Relaxed structures: amorphous Hf40Al29Y17Si14 oxynitride with 37% N

A learned potential made each cell by melting and quenching, and DFT then relaxed it at 0 K.

A cell of the glass, with its volume free (Al11Hf16N22O38Si6Y7), relaxed in r2SCAN+rVV10:
100
Lattice="10.6738 0 0 0 10.6738 0 0 0 10.6738" pbc="T T T"
O 3.584 6.89 0.028
Hf 5.885 7.157 0.14
O 10.398 3.82 0.253
O 1.298 7.623 0.443
Si 1.168 0.009 0.51
N 5.278 9.07 0.605
O 2.596 9.877 0.576
O 1.996 5.038 0.774
N 1.347 1.604 0.915
Hf 6.045 3.726 0.868
N 7.752 10.619 1.14
N 9.302 5.804 1.172
O 7.67 7.797 1.301
O 10.647 9.88 1.318
Si 8.445 1.5 1.431
Hf 10.158 7.742 1.394
Y 2.773 3.148 1.58
Al 0.252 4.956 1.619
Al 2.387 6.639 1.607
N 6.038 5.681 1.728
N 7.365 2.658 2.025
Hf 4.029 9.543 2.151
Al 7.767 6.275 2.359
O 4.751 2.97 2.498
O 9.595 1.537 2.555
O 0.864 6.45 2.615
N 3.457 7.737 2.666
Hf 7.537 9.251 2.789
O 0.199 3.978 3.086
O 9.321 8.123 3.176
O 3.178 5.055 3.298
Hf 5.958 1.557 3.388
N 5.626 10.201 3.417
Y 0.818 1.156 3.587
Hf 4.927 6.305 3.612
O 2.349 2.687 3.7
O 2.77 10.543 3.667
Y 8.807 3.382 3.752
O 8.38 5.547 3.887
N 6.618 7.663 3.879
Al 3.9 3.513 4.251
Hf 1.391 4.928 4.508
O 8.378 10.085 4.581
O 7.316 2.088 4.685
O 5.307 4.615 4.848
Y 2.143 8.413 4.75
N 4.664 1.943 4.971
O 9.874 1.747 5.138
Al 3.344 0.735 5.219
Y 8.61 7.382 5.177
Hf 5.499 8.915 5.152
N 4.209 7.362 5.255
N 0.402 9.974 5.37
Si 9.564 0.054 5.532
N 1.213 6.596 5.652
O 2.947 4.195 5.758
O 1.936 1.54 6.052
Hf 6.154 2.94 6.16
N 0.321 4.094 6.311
N 3.615 9.937 6.331
N 6.896 9.006 6.708
Y 4.214 5.775 6.821
O 6.472 6.355 6.835
Hf 9.567 2.657 7.011
N 7.921 3.745 6.951
N 9.176 0.435 7.203
O 9.635 7.38 7.196
Hf 2.075 3.141 7.281
O 6.235 1.29 7.411
Hf 0.432 5.853 7.39
Y 1.173 10.63 7.462
Al 7.397 10.624 7.485
Si 6.425 7.747 7.729
N 5.144 3.733 7.779
Si 3.986 9.458 7.914
O 4.787 7.998 8.036
Hf 6.938 4.927 8.411
O 2.344 5.151 8.373
O 2.885 1.759 8.498
O 0.358 2.482 8.499
O 2.527 8.985 8.615
Hf 4.807 1.985 8.87
Al 9.014 7.208 8.855
O 4.744 10.473 8.935
N 9.62 5.489 8.952
N 7.214 7.243 9.129
O 7.381 10.226 9.219
O 5.144 5.711 9.354
O 0.466 0.019 9.662
Al 3.45 5.215 9.896
O 9.643 8.314 10.06
N 7.567 4.171 10.219
Hf 9.11 10.23 10.189
Al 0.183 2.251 10.275
Al 2.639 8.359 10.267
Si 9.128 4.814 10.424
O 4.119 3.626 10.486
Al 6.127 10.491 10.494
O 5.69 1.555 10.645
O 9.207 1.61 10.591

A cell of the glass, with its volume free (Al12Hf16N23O38Si6Y7), relaxed in r2SCAN+rVV10:
102
Lattice="10.924 0 0 0 10.924 0 0 0 10.924" pbc="T T T"
Y 3.812 3.517 0.124
Hf 7.355 2.394 0.222
N 6.381 0.332 0.324
N 7.775 4.441 0.318
O 4.782 5.832 0.347
N 4.239 9.657 0.938
N 2.202 7.99 1.058
O 1.011 10.761 1.109
O 3.423 1.414 1.155
Hf 6.676 5.994 1.157
N 10.921 2.479 1.376
Hf 0.606 4.553 1.415
O 10.603 6.363 1.528
O 6.392 8.003 1.541
Al 2.468 9.779 1.529
Y 7.85 9.819 1.533
O 8.741 1.078 1.647
Hf 5.144 0.84 2.026
O 6.213 2.549 1.956
O 2.406 3.491 1.976
Hf 1.707 1.525 2.337
O 2.25 5.741 2.505
Al 5.078 8.802 2.459
O 9.661 8.882 2.513
Si 9.728 2.028 2.602
Si 2.316 7.353 2.695
N 6.718 5.371 3.045
Al 10.263 7.25 2.958
N 5.908 10.242 3.191
N 2.257 10.423 3.357
N 3.827 7.819 3.451
N 10.726 1.086 3.629
N 8.966 3.144 3.587
Al 2.17 4.324 3.578
O 0.39 4.41 3.556
Hf 0.208 9.989 3.553
N 0.969 7.847 3.702
Y 6.825 3.245 4.011
O 4.84 1.766 4.054
O 2.052 2.455 4.149
N 9.208 6.389 4.198
Al 9.723 4.606 4.359
Si 7.454 6.185 4.351
O 6.669 7.583 4.69
Al 4.938 7.643 4.948
O 7.354 0.86 5.021
O 2.93 4.616 5.099
Hf 5.527 10.9 5.134
Hf 0.16 2.324 5.334
Hf 2.382 9.172 5.371
Hf 3.624 2.587 5.49
N 0.217 9.714 5.581
N 7.321 5.02 5.673
N 4.458 9.193 5.815
Y 10.56 7.508 5.852
O 10.235 4.043 5.989
O 4.545 6.356 6.087
Al 2.869 5.864 6.375
O 4.272 1.009 6.48
N 1.824 7.364 6.458
O 1.853 2.372 6.595
O 5.008 3.588 6.658
Al 5.729 5.224 6.699
Hf 8.138 0.473 6.779
N 10.111 1.342 6.856
Al 8.098 5.675 7.235
O 9.005 7.125 7.234
O 6.315 10.541 7.27
N 2.332 10.18 7.411
O 7.571 2.216 7.584
Hf 0.158 10.443 7.555
O 9.047 9.856 7.704
O 2.712 4.971 7.856
Hf 4.377 9.472 7.913
Al 2.101 3.381 7.98
O 6.547 6.174 7.961
Y 5.432 1.867 8.222
Hf 9.447 2.844 8.189
Al 1.639 7.797 8.252
O 0.476 3.737 8.544
O 8.76 4.757 8.609
Y 7.706 8.241 8.707
Al 2.562 0.631 8.806
O 0.353 8.863 8.832
O 3.07 2.4 9.031
O 3.233 7.926 8.967
O 0.73 6.525 9.141
N 4.234 0.099 9.314
O 0.831 0.718 9.301
Si 0.733 4.999 9.54
N 5.609 8.789 9.667
N 9.04 1.971 9.904
O 5.693 2.888 10.096
Si 8.751 5.329 10.225
N 8.53 6.994 10.421
O 10.347 4.814 10.534
Si 5.209 10.262 10.502
O 1.88 4.639 10.634
Hf 4.041 7.674 10.771
Y 10.628 8.039 10.832
O 9.416 9.924 10.828
Hf 10.377 0.788 10.862

A cell of the glass, with its volume free (Al12Hf17N22O38Si5Y6), relaxed in r2SCAN+rVV10:
100
Lattice="10.8201 0 0 0 10.8201 0 0 0 10.8201" pbc="T T T"
N 4.222 2.89 0.018
O 2.294 0.528 0.082
N 1.376 7.084 0.097
O 9.764 3.841 0.261
O 8.733 10.131 0.3
Y 8.749 1.701 0.511
Al 2.543 5.767 0.548
O 9.604 7.128 0.5
Si 2.658 2.125 0.578
Y 5.586 4.87 0.695
N 5.914 9.137 1.091
O 4.035 6.43 1.192
N 7.361 3.584 1.284
Si 0.234 7.367 1.338
O 5.908 1.076 1.369
Y 7.545 7.542 1.393
O 2.976 9.258 1.414
N 0.314 9.032 1.624
Si 9.698 9.951 1.631
Al 9.036 4.26 1.85
O 2.307 4.699 1.933
N 10.46 0.608 1.955
Hf 1.683 0 2.183
N 2.264 1.973 2.221
O 0.316 6.237 2.444
Hf 4.377 8.108 2.406
Al 1.274 3.467 2.742
O 8.502 9.292 2.667
Hf 6.507 10.472 2.738
Hf 6.375 2.627 2.827
O 5.144 4.33 2.807
O 8.508 5.688 2.777
O 6.058 6.939 2.876
N 10.265 3.402 2.968
N 7.965 1.253 3.089
Al 9.812 1.645 3.288
Hf 3.479 5.233 3.632
O 4.944 9.606 3.683
N 3.152 7.222 3.944
O 2.369 10.187 3.998
Hf 10.057 6.13 4.134
N 5.35 1.263 4.154
O 1.96 4.005 4.379
O 0.214 7.93 4.435
Y 6.812 5.64 4.524
Al 1.9 8.456 4.499
Al 3.992 0.025 4.754
O 9.882 0.756 4.819
O 7.081 3.276 4.763
O 8.502 7.136 4.885
Y 9.295 9.193 5.003
Hf 7.931 1.27 5.302
N 4.684 4.681 5.382
O 7.243 10.16 5.363
Hf 5.195 2.579 5.716
O 10.172 4.95 5.713
N 3.251 1.635 5.936
Hf 1.939 3.154 6.24
O 1.921 8.896 6.213
N 4.382 10.088 6.503
O 7.233 5.714 6.841
Al 6.175 10.364 6.851
N 6.41 1.474 6.957
O 2.667 4.955 7.024
Si 4.391 5.169 6.96
O 9.892 8.963 7.021
O 0.259 2.606 7.154
N 8.93 0.823 7.254
Hf 3.555 8.321 7.266
Hf 9.145 5.195 7.353
N 4.756 6.718 7.491
Al 0.72 9.096 7.542
O 1.083 0.161 7.594
Hf 3.194 0.581 7.829
Si 10.527 1.185 7.79
O 4.861 4.002 8.039
O 1.615 7.428 8.079
Al 7.754 2 8.153
O 8.604 3.553 8.243
O 2.649 2.49 8.268
Al 1.861 5.748 8.371
Hf 6.68 7.016 8.351
N 6.568 9.161 8.385
N 0.136 5.238 8.59
O 8.739 6.94 8.558
Y 8.883 9.93 8.877
N 3.4 9.239 9.08
Al 3.584 3.591 9.256
O 4.766 0.599 9.403
N 0.146 9.11 9.381
N 10.179 1.394 9.458
Hf 10.792 3.344 9.546
Hf 10.526 7.104 9.483
O 2.967 5.222 9.68
O 7.167 1.606 9.771
Hf 5.252 9.568 9.986
O 6.506 6.558 10.285
Hf 1.868 9.19 10.473
Al 5.586 1.689 10.564
O 1.655 3.139 10.588

A cell of the glass, with its volume free (Al12Hf16N23O38Si6Y7), relaxed in r2SCAN+rVV10:
102
Lattice="10.9349 0 0 0 10.9349 0 0 0 10.9349" pbc="T T T"
O 2.437 6.403 0.02
N 9.64 7.681 0.096
Hf 10.366 2.912 0.163
Si 6.202 6.237 0.191
Hf 0.457 10.597 0.227
Hf 6.516 3.524 0.274
N 7.646 5.291 0.293
O 5.05 5.046 0.365
N 3.71 8.853 0.407
N 5.258 0.065 0.473
N 2.616 0.434 0.565
Si 2.283 7.878 0.622
O 3.729 2.798 0.739
O 1.314 3.713 0.711
O 7.579 9.677 0.679
N 0.344 1.372 1.306
N 6.068 7.49 1.281
Si 3.783 10.354 1.321
Al 2.083 2.114 1.399
O 10.194 9.942 1.91
Hf 10.247 7.773 2.02
O 8.248 0.818 2.061
O 9.647 3.029 2.113
N 1.462 7.834 2.116
N 6.74 3.2 2.204
O 10.21 5.759 2.227
Hf 8.508 4.623 2.437
Al 7.971 9.983 2.43
Y 4.539 3.804 2.791
Si 6.683 7.359 2.838
Y 1.321 4.906 2.896
Hf 10.061 1.04 2.951
N 8.222 8.17 3.034
N 3.426 10.123 3.024
O 2.335 2.778 3.06
O 7 5.773 3.105
O 6.294 10.302 3.206
Hf 6.699 1.442 3.368
O 3.324 5.483 3.514
O 4.766 1.801 3.566
Hf 1.709 9.03 3.788
N 5.638 7.606 4.152
O 10.762 8.271 4.182
O 0.872 0.03 4.404
O 8.975 4.592 4.381
Hf 4.885 9.482 4.38
N 8.659 10.714 4.407
Y 3 1.171 4.657
O 10.26 2.189 4.739
O 5.422 4.465 4.874
Hf 9.004 8.733 4.869
O 1.03 4.405 5.042
Hf 4.184 6.442 5.101
N 2.911 8.101 5.131
N 6.934 2.064 5.292
Al 10.297 3.889 5.289
Y 7.283 5.684 5.358
Al 0.144 0.991 5.808
O 4.391 10.683 5.935
Si 5.895 3.266 5.968
Hf 7.862 0.471 6.278
N 8.448 7.354 6.31
N 1.637 1.862 6.453
O 6.735 9.514 6.494
Hf 2.441 3.827 6.633
N 4.379 2.896 6.673
O 2.9 5.834 6.688
O 5.656 6.705 6.689
Al 2.021 7.457 6.75
O 9.881 4.612 6.859
O 6.943 4.061 7.005
O 0.365 7.111 6.996
N 9.797 0.5 7.084
Al 9.783 6.413 7.197
Al 5.383 10.39 7.419
Hf 6.938 7.724 7.787
N 6.528 0.87 7.919
O 2.483 8.646 7.896
Al 5.026 1.94 8.144
Al 2.07 1.559 8.247
Y 8.689 3.785 8.457
O 2.224 3.409 8.581
O 8.614 6.253 8.617
Si 10.366 0.608 8.697
N 3.688 0.854 8.796
O 4.95 9.322 8.764
N 1.064 0.266 9.082
O 10.283 2.252 9.08
O 7.481 9.138 9.236
Hf 2.873 9.809 9.317
O 6.025 6.984 9.68
O 5.422 2.538 9.787
N 9.563 10.768 10.011
Y 7.311 0.598 10.148
O 10.071 4.661 10.147
Y 2.972 4.516 10.357
Al 9.119 6.114 10.355
Al 8.81 9.126 10.412
O 8.167 2.622 10.462
Al 4.129 1.342 10.613
O 1.37 8.857 10.551
Hf 5.768 8.939 10.732

A cell of the glass, with its volume free (Al11Hf16N22O38Si6Y7), relaxed in r2SCAN+rVV10:
100
Lattice="10.8386 0 0 0 10.8386 0 0 0 10.8386" pbc="T T T"
O 6.589 10.636 0.085
Si 1.007 3.369 0.219
Al 6.199 6.708 0.285
Al 10.149 9.548 0.486
Al 4.115 2.286 0.626
Hf 9.165 5.064 0.711
N 2.197 2.307 0.836
Hf 2.206 8.703 0.825
N 10.501 3.607 1.147
N 4.647 4.035 1.076
O 8.344 8.886 1.344
O 2.706 6.714 1.418
O 0.168 8.327 1.466
O 9.877 0.099 1.555
O 4.307 1.146 2.027
O 7.838 3.979 1.953
N 6.218 6.689 2.146
Y 9.255 2.14 2.327
Al 7.809 7.582 2.397
N 9.238 6.337 2.521
Hf 5.942 4.497 2.585
Hf 2.357 1.367 2.757
N 1.895 10.004 2.767
Al 10.837 10.394 2.947
Al 10.477 7.635 2.989
O 0.357 1.258 3.395
Y 2.452 5.807 3.402
O 2.296 3.489 3.768
O 1.195 7.546 3.794
O 3.609 8.094 3.794
O 7.226 8.534 3.776
O 7.935 1.003 3.888
N 5.615 2.951 3.894
Al 8.973 5.053 3.918
O 9.918 9.104 3.868
Y 5.552 0.735 3.971
O 4.514 5.499 4.036
Si 2.186 8.872 4.019
Hf 5.477 7.486 4.239
N 9.694 3.372 4.308
O 3.354 1.251 4.519
O 7.363 4.811 4.643
Hf 3.961 3.424 5.114
O 9.296 6.532 5.111
Hf 0.677 3.33 5.197
O 0.927 5.354 5.229
Hf 9.123 1.399 5.43
Hf 8.422 8.391 5.446
O 5.177 9.641 5.388
Al 6.509 3.28 5.493
O 1.892 9.399 5.525
O 0.273 1.407 5.938
N 6.621 7.352 5.978
O 5.188 2.037 6.207
Al 7.087 5.627 6.216
O 8.806 10.269 6.183
Y 2.287 0.66 6.324
O 7.782 2.469 6.371
N 5.524 4.568 6.531
N 2.682 2.975 6.743
Hf 10.344 5.786 6.748
O 3.803 7.741 6.757
Si 4.72 9.163 6.871
N 10.745 3.857 7.191
O 9.576 8.018 7.381
Y 1.89 8.389 7.627
O 3.625 10.203 7.637
N 8.228 5.561 7.71
N 1.097 6.232 7.984
Y 5.03 6.383 8
Hf 9.774 10.254 8.01
O 0.936 10.386 8.03
O 6.336 0.529 8.114
Al 7.496 1.778 8.051
Hf 4.824 2.949 8.102
N 9.238 1.3 8.233
Hf 1.85 4.208 8.194
O 5.615 8.808 8.182
Al 10.12 2.816 8.555
N 6.71 3.229 8.83
N 3.796 4.638 8.848
Si 7.761 4.495 9.041
Hf 8.545 7.279 9.134
O 0.839 2.609 9.46
Hf 5.172 10.558 9.465
O 9.173 3.843 9.643
N 4.211 1.582 9.706
Si 0.8 6.365 9.71
Y 2.09 0.661 9.829
N 9.027 9.466 9.793
O 1.806 7.657 9.905
N 10.051 6.568 10.207
O 4.715 6.786 10.226
N 1.493 4.897 10.343
N 7.439 5.657 10.26
O 6.911 8.114 10.278
O 3.524 9.79 10.606
Hf 3.524 5.34 10.835
Si 7.654 9.46 10.821
O 0.918 10.047 10.769

A cell of the glass, with its volume free (Al12Hf15N21O37Si5Y7), relaxed in r2SCAN+rVV10:
97
Lattice="10.7048 0 0 0 10.7048 0 0 0 10.7048" pbc="T T T"
Hf 7.484 3.955 0.121
N 10.305 0.599 0.205
N 9.331 3.042 0.164
Y 4.384 6.292 0.152
Y 0.01 4.956 0.566
Al 8.895 10.211 0.557
Al 2.383 2.754 0.901
Hf 8.255 7.195 1.09
O 6.296 7.13 1.317
O 1.826 9.911 1.292
O 9.574 8.819 1.447
N 3.456 7.607 1.642
Hf 9.861 1.931 1.801
O 6.738 3.405 1.805
Y 1.155 7.795 1.757
O 0.892 2.917 1.923
O 4.445 4.875 1.851
O 5.163 9.918 2.037
O 8.347 0.447 2.103
N 3.568 2.089 2.146
Al 5.144 8.155 2.171
Hf 3.34 0.059 2.293
N 9.495 6.103 2.285
O 1.594 5.585 2.381
Al 6.693 10.561 2.612
Hf 5.05 3.291 2.912
Hf 3.386 6.094 3.196
O 7.405 8.992 3.151
O 9.192 3.416 3.377
O 6.234 1.282 3.485
Hf 9.402 9.514 3.534
O 10.474 0.564 3.631
Si 9.034 5.222 3.639
O 0.336 8.422 3.716
O 4.943 7.533 3.807
Y 1.241 3.866 3.965
N 2.778 10.358 4.178
N 7.569 5.685 4.307
N 3.553 4.354 4.489
Hf 7.848 2.159 4.571
Al 1.211 0.488 4.758
O 6.113 3.246 4.798
O 10.334 5.408 4.763
N 2.371 7.039 4.811
Y 6.887 7.738 5.066
Hf 3.653 8.704 5.16
O 9.076 8.511 5.263
O 5.501 9.587 5.318
N 1.386 2.184 5.397
O 8.03 0.337 5.455
Hf 0.258 7.234 5.457
Hf 7.043 4.694 5.994
Y 4.147 2.58 6.053
N 8.447 3.284 6.195
Hf 3.149 5.618 6.307
O 4.725 7.09 6.297
O 0.71 10.295 6.281
Al 6.468 10.574 6.319
O 1.321 6.266 6.95
O 2.794 8.936 7.017
O 5.801 1.291 7.103
Si 1.493 2.398 7.092
N 5.225 4.469 7.11
N 2.457 3.804 7.208
N 7.414 6.498 7.161
Y 9.37 9.922 7.221
Al 9.678 3.73 7.413
N 10.148 7.74 7.512
Si 1.895 10.222 7.503
N 2.615 1.074 7.602
N 7.065 9.578 7.769
Hf 5.471 6.45 8.008
Si 8.877 6.73 8.049
N 0.145 2.562 8.134
O 9.504 5.214 8.294
O 8.742 0.865 8.622
Hf 1.361 7.5 8.606
Al 5.535 3.666 8.709
N 3.325 6.14 8.725
Al 2.757 4.358 8.937
Hf 6.674 0.672 9.011
N 1.229 9.63 8.954
Al 3.507 1.34 9.215
O 6.835 2.689 9.345
O 4.016 3.048 9.284
Si 7.035 8.724 9.264
O 8.329 7.655 9.424
O 5.659 7.855 9.448
Al 9.891 1.818 9.533
O 4.844 0.409 9.697
O 5.969 5.066 9.715
O 0.706 6.909 10.379
O 2.252 1.359 10.469
O 2.035 4.147 10.54
N 7.325 9.868 10.486
Al 1.218 10.599 10.508
O 8.544 5.598 10.699
